Relaxed crystal structures

GdAl23Si6O48 (Pm), relaxed in r2SCAN:
{"group": "Pm", "cell": {"a": 11.904, "b": 8.661, "c": 9.085, "beta": 125.69}, "sites": [["Gd", "1a", 0.2469, 0, 0.6705], ["Al", "2c", 0.2424, 0.3423, 0.6347], ["Al", "1a", 0.761, 0, 0.3633], ["Al", "2c", 0.7601, 0.3345, 0.3617], ["Al", "1b", 0.7415, 0.5, 0.6402], ["Al", "2c", 0.7385, 0.1679, 0.6376], ["Al", "1b", 0.2608, 0.5, 0.3536], ["Al", "2c", 0.2575, 0.1683, 0.3527], ["Al", "1a", 0.4576, 0, 0.2696], ["Al", "2c", 0.4627, 0.3341, 0.2789], ["Al", "1a", 0.5382, 0, 0.7088], ["Al", "2c", 0.5395, 0.335, 0.7173], ["Al", "1b", 0.9614, 0.5, 0.283], ["Al", "2c", 0.9618, 0.1694, 0.2826], ["Al", "1b", 0.0407, 0.5, 0.7211], ["Al", "2c", 0.0279, 0.1748, 0.7231], ["Si", "1a", -0.0061, 0, 0.001], ["Si", "2c", -0.0026, 0.3343, 0], ["Si", "1b", 0.5093, 0.5, 0.0026], ["Si", "2c", 0.5106, 0.176, 0.0034], ["O", "1a", 0.0904, 0, 0.7173], ["O", "2c", 0.1111, 0.331, 0.6999], ["O", "1a", 0.8999, 0, 0.3186], ["O", "2c", 0.8904, 0.3342, 0.3072], ["O", "1b", 0.6101, 0.5, 0.6915], ["O", "2c", 0.6103, 0.1682, 0.6936], ["O", "1b", 0.3878, 0.5, 0.2944], ["O", "2c", 0.385, 0.1677, 0.2886], ["O", "1a", 0.1534, 0, 0.2083], ["O", "2c", 0.1572, 0.3358, 0.2071], ["O", "1a", 0.8391, 0, 0.7857], ["O", "2c", 0.8391, 0.3337, 0.7886], ["O", "1b", 0.6653, 0.5, 0.2159], ["O", "2c", 0.6642, 0.1644, 0.2106], ["O", "1b", 0.3486, 0.5, 0.7898], ["O", "2c", 0.3588, 0.2013, 0.7993], ["O", "1a", 0.3605, 0, 0.5218], ["O", "2c", 0.3581, 0.3364, 0.5327], ["O", "1a", 0.6408, 0, 0.4547], ["O", "2c", 0.6443, 0.3339, 0.4596], ["O", "1b", 0.8573, 0.5, 0.5429], ["O", "2c", 0.8501, 0.1696, 0.5375], ["O", "1b", 0.1447, 0.5, 0.4626], ["O", "2c", 0.1433, 0.1872, 0.4503], ["O", "1a", 0.442, 0, 0.0616], ["O", "2c", 0.4566, 0.3371, 0.0811], ["O", "1a", 0.5487, 0, 0.912], ["O", "2c", 0.5715, 0.3394, 0.9339], ["O", "1b", 0.943, 0.5, 0.0755], ["O", "2c", 0.9389, 0.1659, 0.0735], ["O", "1b", 0.0516, 0.5, 0.923], ["O", "2c", 0.0506, 0.1717, 0.9302]]}

GdAl23Si6O48 (Pm), relaxed in r2SCAN:
{"group": "Pm", "cell": {"a": 11.882, "b": 8.541, "c": 9.046, "beta": 125.38}, "sites": [["Gd", "1a", 0.2786, 0, 0.0731], ["Al", "1a", 0.2453, 0, 0.6419], ["Al", "2c", 0.2425, 0.3345, 0.6452], ["Al", "1a", 0.7475, 0, 0.3574], ["Al", "2c", 0.7585, 0.3337, 0.3571], ["Al", "1b", 0.7418, 0.5, 0.6382], ["Al", "2c", 0.7367, 0.1626, 0.6306], ["Al", "1b", 0.2606, 0.5, 0.3596], ["Al", "2c", 0.2578, 0.1711, 0.3661], ["Al", "2c", 0.4637, 0.3268, 0.2852], ["Al", "1a", 0.5358, 0, 0.7043], ["Al", "2c", 0.5379, 0.334, 0.7167], ["Al", "1b", 0.9661, 0.5, 0.285], ["Al", "2c", 0.9615, 0.1663, 0.2857], ["Al", "1b", 0.0368, 0.5, 0.7196], ["Al", "2c", 0.03, 0.1696, 0.7116], ["Si", "1a", -0.0109, 0, 0.0021], ["Si", "2c", -0.0031, 0.3362, 0.0008], ["Si", "1b", 0.4999, 0.5, 0.0027], ["Si", "2c", 0.5069, 0.1648, -0.0004], ["O", "1a", 0.1191, 0, 0.7203], ["O", "2c", 0.1122, 0.3328, 0.7024], ["O", "1a", 0.8929, 0, 0.3128], ["O", "2c", 0.892, 0.3353, 0.3062], ["O", "1b", 0.6123, 0.5, 0.6962], ["O", "2c", 0.6084, 0.1692, 0.6891], ["O", "1b", 0.3915, 0.5, 0.3052], ["O", "2c", 0.3693, 0.1752, 0.2885], ["O", "1a", 0.1546, 0, 0.2102], ["O", "2c", 0.1505, 0.3355, 0.2138], ["O", "1a", 0.8436, 0, 0.7923], ["O", "2c", 0.8439, 0.3303, 0.7882], ["O", "1b", 0.6595, 0.5, 0.209], ["O", "2c", 0.6643, 0.1687, 0.206], ["O", "1b", 0.3414, 0.5, 0.7944], ["O", "2c", 0.3418, 0.1666, 0.7913], ["O", "1a", 0.3519, 0, 0.5372], ["O", "2c", 0.3544, 0.335, 0.5413], ["O", "1a", 0.6577, 0, 0.4696], ["O", "2c", 0.6458, 0.3338, 0.4602], ["O", "1b", 0.8562, 0.5, 0.5391], ["O", "2c", 0.8558, 0.1705, 0.5355], ["O", "1b", 0.1457, 0.5, 0.4677], ["O", "2c", 0.1441, 0.1655, 0.4652], ["O", "1a", 0.4577, 0, 0.0699], ["O", "2c", 0.4477, 0.3304, 0.0778], ["O", "1a", 0.559, 0, 0.9149], ["O", "2c", 0.5545, 0.3341, 0.9224], ["O", "1b", 0.9379, 0.5, 0.0701], ["O", "2c", 0.9419, 0.1653, 0.0756], ["O", "1b", 0.0555, 0.5, 0.9285], ["O", "2c", 0.0613, 0.1644, 0.9303]]}

GdAl23Si6O48 (Pm), relaxed in PBE0:
{"group": "Pm", "cell": {"a": 11.877, "b": 8.528, "c": 9.032, "beta": 125.32}, "sites": [["Gd", "1a", 0.2782, 0, 0.0729], ["Al", "1a", 0.2458, 0, 0.6421], ["Al", "2c", 0.2427, 0.3346, 0.6456], ["Al", "1a", 0.7473, 0, 0.3571], ["Al", "2c", 0.7584, 0.3337, 0.3566], ["Al", "1b", 0.742, 0.5, 0.6384], ["Al", "2c", 0.737, 0.1626, 0.6309], ["Al", "1b", 0.2607, 0.5, 0.3594], ["Al", "2c", 0.2577, 0.1713, 0.3659], ["Al", "2c", 0.4642, 0.3267, 0.2857], ["Al", "1a", 0.5355, 0, 0.7039], ["Al", "2c", 0.5375, 0.334, 0.7162], ["Al", "1b", 0.9668, 0.5, 0.2855], ["Al", "2c", 0.9622, 0.1663, 0.2862], ["Al", "1b", 0.0363, 0.5, 0.7192], ["Al", "2c", 0.0294, 0.1695, 0.7111], ["Si", "1a", -0.0105, 0, 0.0019], ["Si", "2c", -0.0031, 0.3362, 0.0009], ["Si", "1b", 0.5, 0.5, 0.0027], ["Si", "2c", 0.5068, 0.1648, -0.0005], ["O", "1a", 0.1191, 0, 0.721], ["O", "2c", 0.1119, 0.3327, 0.7025], ["O", "1a", 0.8934, 0, 0.3129], ["O", "2c", 0.8924, 0.3352, 0.3062], ["O", "1b", 0.6122, 0.5, 0.6963], ["O", "2c", 0.6083, 0.1693, 0.689], ["O", "1b", 0.3919, 0.5, 0.3055], ["O", "2c", 0.3688, 0.1757, 0.2877], ["O", "1a", 0.1547, 0, 0.21], ["O", "2c", 0.1503, 0.3357, 0.2137], ["O", "1a", 0.8439, 0, 0.7925], ["O", "2c", 0.8442, 0.3302, 0.7883], ["O", "1b", 0.6597, 0.5, 0.2087], ["O", "2c", 0.6643, 0.1686, 0.2055], ["O", "1b", 0.3414, 0.5, 0.7948], ["O", "2c", 0.3418, 0.1667, 0.7915], ["O", "1a", 0.3519, 0, 0.5369], ["O", "2c", 0.3542, 0.3351, 0.541], ["O", "1a", 0.6583, 0, 0.4701], ["O", "2c", 0.646, 0.3337, 0.4605], ["O", "1b", 0.8559, 0.5, 0.5387], ["O", "2c", 0.8556, 0.1706, 0.5351], ["O", "1b", 0.146, 0.5, 0.4682], ["O", "2c", 0.1444, 0.1655, 0.4656], ["O", "1a", 0.4577, 0, 0.0698], ["O", "2c", 0.4485, 0.3305, 0.0783], ["O", "1a", 0.5582, 0, 0.9142], ["O", "2c", 0.5539, 0.3341, 0.9219], ["O", "1b", 0.9383, 0.5, 0.0703], ["O", "2c", 0.9426, 0.1654, 0.0758], ["O", "1b", 0.055, 0.5, 0.9282], ["O", "2c", 0.061, 0.1641, 0.9302]]}

GdAl23GeSi5O48 (Pm), relaxed in r2SCAN:
{"group": "Pm", "cell": {"a": 11.87, "b": 8.57, "c": 9.065, "beta": 125.27}, "sites": [["Gd", "1a", 0.2793, 0, 0.0748], ["Al", "1a", 0.2462, 0, 0.6432], ["Al", "2c", 0.2429, 0.3348, 0.6459], ["Al", "1a", 0.7468, 0, 0.3561], ["Al", "2c", 0.758, 0.3341, 0.3569], ["Al", "1b", 0.7421, 0.5, 0.6386], ["Al", "2c", 0.7336, 0.164, 0.6256], ["Al", "1b", 0.2602, 0.5, 0.3599], ["Al", "2c", 0.2595, 0.1725, 0.3687], ["Al", "2c", 0.4628, 0.3274, 0.284], ["Al", "1a", 0.5365, 0, 0.7052], ["Al", "2c", 0.5381, 0.3342, 0.7171], ["Al", "1b", 0.9666, 0.5, 0.2855], ["Al", "2c", 0.9622, 0.1682, 0.2897], ["Al", "1b", 0.0361, 0.5, 0.7193], ["Al", "2c", 0.0297, 0.1707, 0.711], ["Ge", "1a", -0.0136, 0, 0.0026], ["Si", "2c", -0.0033, 0.3381, 0.0009], ["Si", "1b", 0.5, 0.5, 0.0026], ["Si", "2c", 0.5071, 0.1649, -0.0004], ["O", "1a", 0.1185, 0, 0.7216], ["O", "2c", 0.1116, 0.3336, 0.701], ["O", "1a", 0.8934, 0, 0.3124], ["O", "2c", 0.8928, 0.3367, 0.3095], ["O", "1b", 0.6118, 0.5, 0.6956], ["O", "2c", 0.6071, 0.1695, 0.6873], ["O", "1b", 0.3913, 0.5, 0.3052], ["O", "2c", 0.3699, 0.1754, 0.2891], ["O", "1a", 0.1595, 0, 0.2186], ["O", "2c", 0.1511, 0.3359, 0.2149], ["O", "1a", 0.8357, 0, 0.7818], ["O", "2c", 0.8432, 0.3305, 0.787], ["O", "1b", 0.6592, 0.5, 0.2087], ["O", "2c", 0.6644, 0.169, 0.2055], ["O", "1b", 0.3417, 0.5, 0.7947], ["O", "2c", 0.3421, 0.1668, 0.792], ["O", "1a", 0.353, 0, 0.5397], ["O", "2c", 0.3547, 0.3353, 0.5422], ["O", "1a", 0.6554, 0, 0.4654], ["O", "2c", 0.6449, 0.3341, 0.4588], ["O", "1b", 0.8553, 0.5, 0.5393], ["O", "2c", 0.8553, 0.1705, 0.5346], ["O", "1b", 0.1463, 0.5, 0.468], ["O", "2c", 0.1447, 0.1658, 0.4672], ["O", "1a", 0.4574, 0, 0.0692], ["O", "2c", 0.4475, 0.3306, 0.0775], ["O", "1a", 0.5597, 0, 0.9154], ["O", "2c", 0.5548, 0.3341, 0.9225], ["O", "1b", 0.938, 0.5, 0.0704], ["O", "2c", 0.9383, 0.1761, 0.0777], ["O", "1b", 0.0552, 0.5, 0.9285], ["O", "2c", 0.0632, 0.1718, 0.9301]]}

GdAl23TiSi5O48 (Pm), relaxed in r2SCAN:
{"group": "Pm", "cell": {"a": 11.849, "b": 8.584, "c": 9.079, "beta": 125.1}, "sites": [["Gd", "1a", 0.2772, 0, 0.0763], ["Al", "1a", 0.2473, 0, 0.6456], ["Al", "2c", 0.2432, 0.3348, 0.6466], ["Al", "1a", 0.7458, 0, 0.3545], ["Al", "2c", 0.7574, 0.3346, 0.3568], ["Al", "1b", 0.7425, 0.5, 0.6398], ["Al", "2c", 0.73, 0.1649, 0.6198], ["Al", "1b", 0.2594, 0.5, 0.3601], ["Al", "2c", 0.261, 0.1715, 0.3707], ["Al", "2c", 0.4619, 0.328, 0.283], ["Al", "1a", 0.5375, 0, 0.7077], ["Al", "2c", 0.5379, 0.3341, 0.7172], ["Al", "1b", 0.9669, 0.5, 0.2846], ["Al", "2c", 0.9639, 0.1698, 0.2948], ["Al", "1b", 0.0354, 0.5, 0.718], ["Al", "2c", 0.0293, 0.1713, 0.7125], ["Ti", "1a", -0.0224, 0, 0.0038], ["Si", "2c", -0.0023, 0.3389, 0.0002], ["Si", "1b", 0.5, 0.5, 0.0024], ["Si", "2c", 0.5067, 0.1649, 0.0002], ["O", "1a", 0.1179, 0, 0.7232], ["O", "2c", 0.1106, 0.3336, 0.6996], ["O", "1a", 0.8937, 0, 0.3121], ["O", "2c", 0.8933, 0.338, 0.312], ["O", "1b", 0.6112, 0.5, 0.6951], ["O", "2c", 0.6073, 0.1694, 0.6876], ["O", "1b", 0.3906, 0.5, 0.3049], ["O", "2c", 0.371, 0.1756, 0.2903], ["O", "1a", 0.1643, 0, 0.226], ["O", "2c", 0.1513, 0.3355, 0.2155], ["O", "1a", 0.8306, 0, 0.7761], ["O", "2c", 0.8425, 0.3302, 0.7865], ["O", "1b", 0.659, 0.5, 0.2086], ["O", "2c", 0.6642, 0.1694, 0.2055], ["O", "1b", 0.3417, 0.5, 0.7948], ["O", "2c", 0.3423, 0.1672, 0.7931], ["O", "1a", 0.3552, 0, 0.5449], ["O", "2c", 0.3548, 0.3352, 0.5427], ["O", "1a", 0.6523, 0, 0.4606], ["O", "2c", 0.644, 0.3346, 0.4578], ["O", "1b", 0.8544, 0.5, 0.5396], ["O", "2c", 0.8546, 0.1699, 0.5347], ["O", "1b", 0.1465, 0.5, 0.4679], ["O", "2c", 0.1455, 0.1657, 0.4695], ["O", "1a", 0.4562, 0, 0.0688], ["O", "2c", 0.4473, 0.331, 0.0774], ["O", "1a", 0.5608, 0, 0.9175], ["O", "2c", 0.5549, 0.3341, 0.9227], ["O", "1b", 0.9385, 0.5, 0.0698], ["O", "2c", 0.9366, 0.1825, 0.0805], ["O", "1b", 0.0555, 0.5, 0.9278], ["O", "2c", 0.0627, 0.1756, 0.9302]]}

GdAl22Si6BO48 (Pm), relaxed in r2SCAN:
{"group": "Pm", "cell": {"a": 11.805, "b": 8.502, "c": 9.011, "beta": 125.22}, "sites": [["Gd", "1a", 0.2807, 0, 0.0701], ["Al", "1a", 0.2522, 0, 0.644], ["Al", "2c", 0.2428, 0.3348, 0.6441], ["Al", "1a", 0.7477, 0, 0.3572], ["Al", "2c", 0.7589, 0.3324, 0.3583], ["Al", "1b", 0.7395, 0.5, 0.6392], ["Al", "2c", 0.7306, 0.1584, 0.6311], ["Al", "1b", 0.2596, 0.5, 0.3575], ["Al", "2c", 0.2626, 0.1699, 0.3689], ["Al", "2c", 0.4623, 0.3274, 0.2813], ["B", "1a", 0.5358, 0, 0.7108], ["Al", "2c", 0.5368, 0.3268, 0.714], ["Al", "1b", 0.9665, 0.5, 0.2862], ["Al", "2c", 0.9644, 0.1658, 0.2892], ["Al", "1b", 0.0361, 0.5, 0.7191], ["Al", "2c", 0.0291, 0.1688, 0.7107], ["Si", "1a", -0.0106, 0, 0.0024], ["Si", "2c", -0.0057, 0.3351, 0.001], ["Si", "1b", 0.5014, 0.5, 0.0017], ["Si", "2c", 0.5088, 0.1667, -0.0053], ["O", "1a", 0.1203, 0, 0.7212], ["O", "2c", 0.1121, 0.3326, 0.7023], ["O", "1a", 0.8961, 0, 0.3187], ["O", "2c", 0.8944, 0.3347, 0.3107], ["O", "1b", 0.608, 0.5, 0.6934], ["O", "2c", 0.5951, 0.1445, 0.6897], ["O", "1b", 0.3885, 0.5, 0.2992], ["O", "2c", 0.3693, 0.1745, 0.2844], ["O", "1a", 0.158, 0, 0.2131], ["O", "2c", 0.1495, 0.3347, 0.2129], ["O", "1a", 0.8418, 0, 0.7924], ["O", "2c", 0.8373, 0.3275, 0.7896], ["O", "1b", 0.6605, 0.5, 0.2113], ["O", "2c", 0.6662, 0.1678, 0.2022], ["O", "1b", 0.3425, 0.5, 0.7933], ["O", "2c", 0.3428, 0.1688, 0.7914], ["O", "1a", 0.3678, 0, 0.5517], ["O", "2c", 0.3544, 0.3355, 0.5387], ["O", "1a", 0.6546, 0, 0.4655], ["O", "2c", 0.6426, 0.3312, 0.4626], ["O", "1b", 0.8541, 0.5, 0.5413], ["O", "2c", 0.8542, 0.1707, 0.5357], ["O", "1b", 0.1461, 0.5, 0.4677], ["O", "2c", 0.1477, 0.1637, 0.4665], ["O", "1a", 0.4616, 0, 0.063], ["O", "2c", 0.4489, 0.3307, 0.0761], ["O", "1a", 0.5557, 0, 0.8906], ["O", "2c", 0.5575, 0.3352, 0.9224], ["O", "1b", 0.9355, 0.5, 0.0703], ["O", "2c", 0.9414, 0.164, 0.077], ["O", "1b", 0.0503, 0.5, 0.925], ["O", "2c", 0.0596, 0.164, 0.9294]]}

Al24GeSi5O48 (P2/m), relaxed in r2SCAN:
{"group": "P2/m", "cell": {"a": 11.771, "b": 8.591, "c": 9.051, "beta": 125.39}, "sites": [["Ge", "1a", 0, 0, 0], ["Si", "2i", 0, 0.3358, 0], ["Si", "1e", 0.5, 0.5, 0], ["Si", "2j", 0.5, 0.1667, 0], ["Al", "2m", 0.2426, 0, 0.6414], ["Al", "4o", 0.2421, 0.3337, 0.6407], ["Al", "2n", 0.7416, 0.5, 0.6398], ["Al", "4o", 0.7394, 0.1685, 0.6362], ["Al", "2m", 0.4602, 0, 0.2795], ["Al", "4o", 0.4607, 0.3335, 0.2799], ["Al", "2n", 0.9621, 0.5, 0.2812], ["Al", "4o", 0.962, 0.1681, 0.2834], ["O", "2m", 0.1108, 0, 0.6977], ["O", "4o", 0.1108, 0.3345, 0.6951], ["O", "2n", 0.611, 0.5, 0.6966], ["O", "4o", 0.6108, 0.167, 0.6962], ["O", "2m", 0.164, 0, 0.2208], ["O", "4o", 0.1586, 0.3338, 0.2127], ["O", "2n", 0.6574, 0.5, 0.211], ["O", "4o", 0.6577, 0.167, 0.2106], ["O", "2m", 0.3571, 0, 0.5424], ["O", "4o", 0.3563, 0.3336, 0.5402], ["O", "2n", 0.8549, 0.5, 0.5387], ["O", "4o", 0.855, 0.1669, 0.5372], ["O", "2m", 0.4426, 0, 0.0728], ["O", "4o", 0.4428, 0.3334, 0.073], ["O", "2n", 0.9431, 0.5, 0.0731], ["O", "4o", 0.9407, 0.176, 0.0747]]}

GdAl23ZrSi5O48 (Pm), relaxed in r2SCAN:
{"group": "Pm", "cell": {"a": 11.829, "b": 8.628, "c": 9.1, "beta": 124.87}, "sites": [["Gd", "1a", 0.279, 0, 0.0786], ["Al", "1a", 0.2481, 0, 0.6473], ["Al", "2c", 0.2436, 0.335, 0.648], ["Al", "1a", 0.7437, 0, 0.3501], ["Al", "2c", 0.7564, 0.3353, 0.3565], ["Al", "1b", 0.7438, 0.5, 0.6413], ["Al", "2c", 0.7257, 0.1642, 0.6116], ["Al", "1b", 0.2597, 0.5, 0.3606], ["Al", "2c", 0.2628, 0.1725, 0.3728], ["Al", "2c", 0.4612, 0.3287, 0.2814], ["Al", "1a", 0.5372, 0, 0.7068], ["Al", "2c", 0.5381, 0.3343, 0.7166], ["Al", "1b", 0.9676, 0.5, 0.2861], ["Al", "2c", 0.9651, 0.1742, 0.3016], ["Al", "1b", 0.0343, 0.5, 0.7179], ["Al", "2c", 0.0281, 0.172, 0.7131], ["Zr", "1a", -0.0308, 0, 0.0061], ["Si", "2c", -0.0025, 0.3418, 0.002], ["Si", "1b", 0.5002, 0.5, 0.002], ["Si", "2c", 0.5071, 0.1652, -0.0006], ["O", "1a", 0.1165, 0, 0.7242], ["O", "2c", 0.1099, 0.3338, 0.7], ["O", "1a", 0.8942, 0, 0.306], ["O", "2c", 0.8946, 0.341, 0.3184], ["O", "1b", 0.6108, 0.5, 0.6939], ["O", "2c", 0.6054, 0.1695, 0.6844], ["O", "1b", 0.3913, 0.5, 0.3051], ["O", "2c", 0.3718, 0.1759, 0.2906], ["O", "1a", 0.169, 0, 0.2326], ["O", "2c", 0.1532, 0.3363, 0.2167], ["O", "1a", 0.8214, 0, 0.7588], ["O", "2c", 0.8424, 0.33, 0.7858], ["O", "1b", 0.6585, 0.5, 0.2079], ["O", "2c", 0.6648, 0.1701, 0.2034], ["O", "1b", 0.3418, 0.5, 0.7953], ["O", "2c", 0.3427, 0.1673, 0.7938], ["O", "1a", 0.3557, 0, 0.5471], ["O", "2c", 0.3552, 0.3353, 0.5434], ["O", "1a", 0.6466, 0, 0.4498], ["O", "2c", 0.6432, 0.3346, 0.4557], ["O", "1b", 0.8531, 0.5, 0.5405], ["O", "2c", 0.8539, 0.1693, 0.5317], ["O", "1b", 0.1471, 0.5, 0.4689], ["O", "2c", 0.1463, 0.1663, 0.4724], ["O", "1a", 0.4566, 0, 0.0672], ["O", "2c", 0.4475, 0.331, 0.0769], ["O", "1a", 0.562, 0, 0.9169], ["O", "2c", 0.5551, 0.3344, 0.9218], ["O", "1b", 0.9393, 0.5, 0.0713], ["O", "2c", 0.934, 0.1992, 0.0871], ["O", "1b", 0.0552, 0.5, 0.9283], ["O", "2c", 0.0627, 0.1787, 0.9309]]}

GdAl23GeSi5O48 (P1), relaxed in r2SCAN:
{"group": "P1", "cell": {"a": 11.863, "b": 8.562, "c": 9.073, "alpha": 89.97, "beta": 125.23, "gamma": 90}, "sites": [["Gd", "1a", 0.2707, 0.9948, 0.0674], ["Al", "1a", 0.2446, -0.0005, 0.642], ["Al", "1a", 0.2417, 0.3344, 0.6453], ["Al", "1a", 0.2412, 0.666, 0.644], ["Al", "1a", 0.7469, 0, 0.3565], ["Al", "1a", 0.761, 0.3337, 0.3557], ["Al", "1a", 0.7589, 0.6662, 0.3579], ["Al", "1a", 0.7459, 0.5027, 0.6444], ["Al", "1a", 0.7385, 0.1585, 0.6332], ["Al", "1a", 0.7374, 0.8394, 0.6306], ["Al", "1a", 0.2571, 0.5003, 0.3628], ["Al", "1a", 0.2568, 0.1703, 0.369], ["Al", "1a", 0.2589, 0.8299, 0.3669], ["Ge", "1a", 0.4636, 0.3277, 0.2853], ["Al", "1a", 0.4672, 0.6786, 0.2863], ["Al", "1a", 0.5374, -0.0001, 0.7057], ["Al", "1a", 0.5386, 0.334, 0.7194], ["Al", "1a", 0.538, 0.666, 0.7165], ["Al", "1a", 0.9654, 0.5005, 0.282], ["Al", "1a", 0.9614, 0.168, 0.2841], ["Al", "1a", 0.9609, 0.8318, 0.2849], ["Al", "1a", 0.0361, 0.4995, 0.7197], ["Al", "1a", 0.029, 0.1708, 0.7113], ["Al", "1a", 0.0288, 0.8283, 0.7112], ["Al", "1a", 0.9875, 0.0001, 0.004], ["Si", "1a", 0.999, 0.3343, 0.0013], ["Si", "1a", 0.9993, 0.6657, 0.0027], ["Si", "1a", 0.5003, 0.5041, 0.0003], ["Si", "1a", 0.507, 0.159, -0.0032], ["Si", "1a", 0.5055, 0.835, -0.0001], ["O", "1a", 0.1177, -0.0005, 0.7201], ["O", "1a", 0.1101, 0.3335, 0.6971], ["O", "1a", 0.11, 0.6657, 0.6972], ["O", "1a", 0.8914, 0.0005, 0.3082], ["O", "1a", 0.892, 0.3366, 0.3065], ["O", "1a", 0.8916, 0.6631, 0.3079], ["O", "1a", 0.6119, 0.4995, 0.696], ["O", "1a", 0.6077, 0.1701, 0.6887], ["O", "1a", 0.6079, 0.8303, 0.6887], ["O", "1a", 0.3941, 0.5021, 0.3064], ["O", "1a", 0.3753, 0.1733, 0.2937], ["O", "1a", 0.3721, 0.826, 0.2909], ["O", "1a", 0.1636, 0.0013, 0.2194], ["O", "1a", 0.1567, 0.336, 0.2162], ["O", "1a", 0.1554, 0.6634, 0.2164], ["O", "1a", 0.8388, -0.0009, 0.783], ["O", "1a", 0.8429, 0.3305, 0.7846], ["O", "1a", 0.8448, 0.6703, 0.7873], ["O", "1a", 0.6567, 0.4992, 0.209], ["O", "1a", 0.6608, 0.1699, 0.2048], ["O", "1a", 0.6627, 0.8308, 0.2049], ["O", "1a", 0.3412, 0.5003, 0.7945], ["O", "1a", 0.3419, 0.1668, 0.7924], ["O", "1a", 0.3421, 0.8328, 0.7916], ["O", "1a", 0.3544, 0.0007, 0.5428], ["O", "1a", 0.3557, 0.3351, 0.5429], ["O", "1a", 0.3552, 0.6645, 0.5426], ["O", "1a", 0.6544, 0.0004, 0.464], ["O", "1a", 0.6439, 0.3332, 0.4586], ["O", "1a", 0.6467, 0.6658, 0.461], ["O", "1a", 0.8544, 0.4987, 0.5379], ["O", "1a", 0.8544, 0.1714, 0.532], ["O", "1a", 0.855, 0.8297, 0.5324], ["O", "1a", 0.1461, 0.4996, 0.4662], ["O", "1a", 0.1444, 0.166, 0.4667], ["O", "1a", 0.1443, 0.8344, 0.4665], ["O", "1a", 0.4545, -0.0007, 0.0674], ["O", "1a", 0.4407, 0.3325, 0.0754], ["O", "1a", 0.4466, 0.6703, 0.0767], ["O", "1a", 0.5601, 0.0004, 0.9163], ["O", "1a", 0.5529, 0.3341, 0.9241], ["O", "1a", 0.5549, 0.665, 0.9227], ["O", "1a", 0.9409, 0.4996, 0.0709], ["O", "1a", 0.9421, 0.1794, 0.0782], ["O", "1a", 0.9427, 0.8213, 0.0794], ["O", "1a", 0.0562, 0.4994, 0.9282], ["O", "1a", 0.066, 0.1745, 0.93], ["O", "1a", 0.0666, 0.8251, 0.9307]]}
